Relaxed crystal structures

LiV3O8 (P21/m), relaxed in r2SCAN:
{"group": "P2_1/m", "cell": {"a": 6.687, "b": 3.547, "c": 11.736, "beta": 104.67}, "sites": [["Li", "2e", 0.1839, 0.25, 0.1818], ["V", "2e", 0.6964, 0.25, 0.0381], ["V", "2e", 0.7304, 0.25, 0.3069], ["V", "2e", 0.8691, 0.25, 0.5808], ["O", "2e", 0.0527, 0.25, 0.4286], ["O", "2e", 0.1809, 0.25, 0.6758], ["O", "2e", 0.3928, 0.25, 0.9589], ["O", "2e", 0.5043, 0.25, 0.22], ["O", "2e", 0.6695, 0.25, 0.4506], ["O", "2e", 0.7628, 0.25, 0.6884], ["O", "2e", 0.8224, 0.25, 0.938], ["O", "2e", 0.8738, 0.25, 0.1731]]}

CaTe3O8 (C2/c), relaxed in r2SCAN:
{"group": "C2/c", "cell": {"a": 12.58, "b": 5.693, "c": 10.031, "beta": 115.74}, "sites": [["Ca", "4e", 0, 0.4382, 0.25], ["Te", "4a", 0, 0, 0], ["Te", "8f", 0.2161, 0.0881, 0.858], ["O", "8f", 0.0804, 0.2181, 0.6619], ["O", "8f", 0.0989, 0.2415, 0.118], ["O", "8f", 0.1047, 0.0917, 0.4078], ["O", "8f", 0.1842, 0.3954, 0.9104]]}

NaTe2IO8 (C2/c), relaxed in r2SCAN:
{"group": "C2/c", "cell": {"a": 12.315, "b": 5.833, "c": 10.148, "beta": 117}, "sites": [["Na", "4e", 0, 0.4308, 0.25], ["I", "4a", 0, 0, 0], ["Te", "8f", 0.224, 0.0887, 0.8679], ["O", "8f", 0.0857, 0.209, 0.6547], ["O", "8f", 0.1019, 0.2348, 0.1141], ["O", "8f", 0.102, 0.0833, 0.4079], ["O", "8f", 0.1807, 0.3875, 0.9055]]}

Ti3GeO8 (C222), relaxed in r2SCAN:
{"group": "C222", "cell": {"a": 5.296, "b": 9.565, "c": 5.297}, "sites": [["Ti", "2a", 0, 0, 0], ["Ti", "4k", 0.25, 0.25, 0.7498], ["Ge", "2c", 0.5, 0, 0.5], ["O", "4g", 0, 0.2047, 0], ["O", "4h", 0, 0.301, 0.5], ["O", "8l", 0.2472, 0.4593, 0.7456]]}

Ti3GeO8 (P2/m), relaxed in r2SCAN:
{"group": "P2/m", "cell": {"a": 9.127, "b": 2.927, "c": 4.555, "beta": 90.26}, "sites": [["Ge", "1a", 0, 0, 0], ["Ti", "1d", 0.5, 0, 0], ["Ti", "2n", 0.2449, 0.5, 0.5013], ["O", "2m", 0.146, 0, 0.2974], ["O", "2m", 0.657, 0, 0.3057], ["O", "2n", 0.4024, 0.5, 0.1978], ["O", "2n", 0.095, 0.5, 0.8112]]}

TaSb3O8 (P-1), relaxed in r2SCAN:
{"group": "P-1", "cell": {"a": 6.549, "b": 4.915, "c": 5.486, "alpha": 90.05, "beta": 102.07, "gamma": 68.08}, "sites": [["Ta", "1d", 0.5, 0, 0], ["Sb", "1h", 0.5, 0.5, 0.5], ["Sb", "2i", -0.0009, 0.2976, 0.2486], ["O", "2i", 0.3927, 0.8339, 0.6959], ["O", "2i", 0.6039, 0.231, 0.8028], ["O", "2i", 0.1897, 0.3205, 0.9631], ["O", "2i", 0.814, 0.5066, 0.5363]]}
